Relaxed structures: Fm-3m Ca(110) on P-4m2 InGaSb2(100) [zincblende (110)]

4 cells of Ca(110) on 3 of InGaSb2(100), with [1-10] along [011]; the film is strained by −0.4% and −2.0% in the plane and +0.8% along its normal. The learned potential PET-MAD placed the film on the substrate, for up to three pairs of terminations. DFT then relaxed up to 6 Å on each side of the interface, with the rest of the substrate held and the rest of the film rigid, and the same atoms of each slab alone.

The interface (Ca24Ga15In15Sb30), relaxed in r2SCAN+rVV10:
84
Lattice="4.4447 6.3882 0 -8.8893 6.3882 0 0 0 44.8" pbc="T T F"
Sb -2.229 4.46 6.623
Sb 2.215 4.46 6.623
Sb -2.229 10.848 6.623
In -4.452 5.939 7.374
In -0.007 5.939 7.374
In -4.452 12.327 7.374
Ga -2.217 3.246 9.006
Ga 2.228 3.246 9.006
Ga -2.217 9.634 9.006
Sb 0.003 1.752 9.066
Sb -4.441 8.14 9.066
Sb 0.003 8.14 9.066
In 0 0 11.283
Sb -2.222 4.681 11.283
Sb 2.222 4.681 11.283
In -4.445 6.388 11.283
In 0 6.388 11.283
Sb -2.222 11.069 11.283
Sb 0 1.708 13.505
Ga -2.222 3.194 13.505
Ga 2.222 3.194 13.505
Sb -4.445 8.096 13.505
Sb 0 8.096 13.505
Ga -2.222 9.582 13.505
In 0 0 15.728
Sb -2.222 4.681 15.728
Sb 2.222 4.681 15.728
In -4.445 6.388 15.728
In 0 6.388 15.728
Sb -2.222 11.069 15.728
Sb 0 1.708 17.95
Ga -2.222 3.194 17.95
Ga 2.222 3.194 17.95
Sb -4.445 8.096 17.95
Sb 0 8.096 17.95
Ga -2.222 9.582 17.95
In 0 0 20.172
Sb -2.222 4.681 20.172
Sb 2.222 4.681 20.172
In -4.445 6.388 20.172
In 0 6.388 20.172
Sb -2.222 11.069 20.172
Sb 0.018 1.76 22.338
Ga -6.552 9.49 22.274
Ga -2.265 3.18 22.387
Sb -4.35 8.037 22.424
Ga -2.197 9.641 22.446
Sb -0.018 8.038 22.496
In -4.392 12.694 24.398
Sb 2.266 4.57 24.459
Sb -2.412 4.638 24.653
In 0.007 6.231 24.735
Sb -2.201 10.998 24.747
In -4.628 6.671 24.901
Ga -6.352 8.922 26.124
Sb 0.058 1.615 26.68
Ga -2.14 3.104 27.019
Ga -4.132 8.295 27.127
Ca -1.116 9.592 27.347
Sb 0.762 7.03 27.447
Ca -2.234 6.005 27.475
Ca -4.846 11.419 27.594
Sb -5.059 5.987 28.599
Ca -7.005 8.371 29.054
Ca -1.802 1.858 29.784
Ca 0.251 5.274 30.117
Ca -3.842 8.209 30.386
Ca -6.756 5.111 30.833
Ca -3.12 4.986 32.152
Ca 3.31 5.013 32.265
Ca -0.814 8.178 32.414
Ca 1.086 1.919 32.551
Ca -2.127 1.824 34.361
Ca -6.572 5.018 34.361
Ca 0.095 5.018 34.361
Ca -4.35 8.212 34.361
Ca 1.21 1.823 36.288
Ca -3.235 5.017 36.288
Ca 3.432 5.017 36.288
Ca -1.012 8.211 36.288
Ca -2.119 1.822 38.196
Ca -6.564 5.016 38.196
Ca 0.103 5.016 38.196
Ca -4.341 8.21 38.196

The strained slab of Fm-3m Ca(110) alone (Ca24), relaxed in r2SCAN+rVV10:
24
Lattice="4.4447 6.3882 0 -8.8893 6.3882 0 0 0 23.04" pbc="T T F"
Ca -3.194 4.949 6.603
Ca -7.631 8.136 6.603
Ca -0.982 8.151 6.604
Ca -5.399 11.322 6.604
Ca -2.081 1.751 8.56
Ca -6.524 4.947 8.574
Ca 0.144 4.947 8.56
Ca -4.304 8.139 8.574
Ca -3.192 4.944 10.505
Ca -7.641 8.143 10.505
Ca -0.97 8.139 10.506
Ca -5.418 11.336 10.507
Ca -2.087 1.751 12.517
Ca -6.531 4.946 12.517
Ca 0.136 4.946 12.517
Ca -4.309 8.14 12.517
Ca -3.194 4.944 14.444
Ca -7.638 8.138 14.444
Ca -0.972 8.138 14.444
Ca -5.416 11.332 14.444
Ca -2.078 1.75 16.352
Ca -6.523 4.944 16.352
Ca 0.144 4.944 16.352
Ca -4.301 8.138 16.352
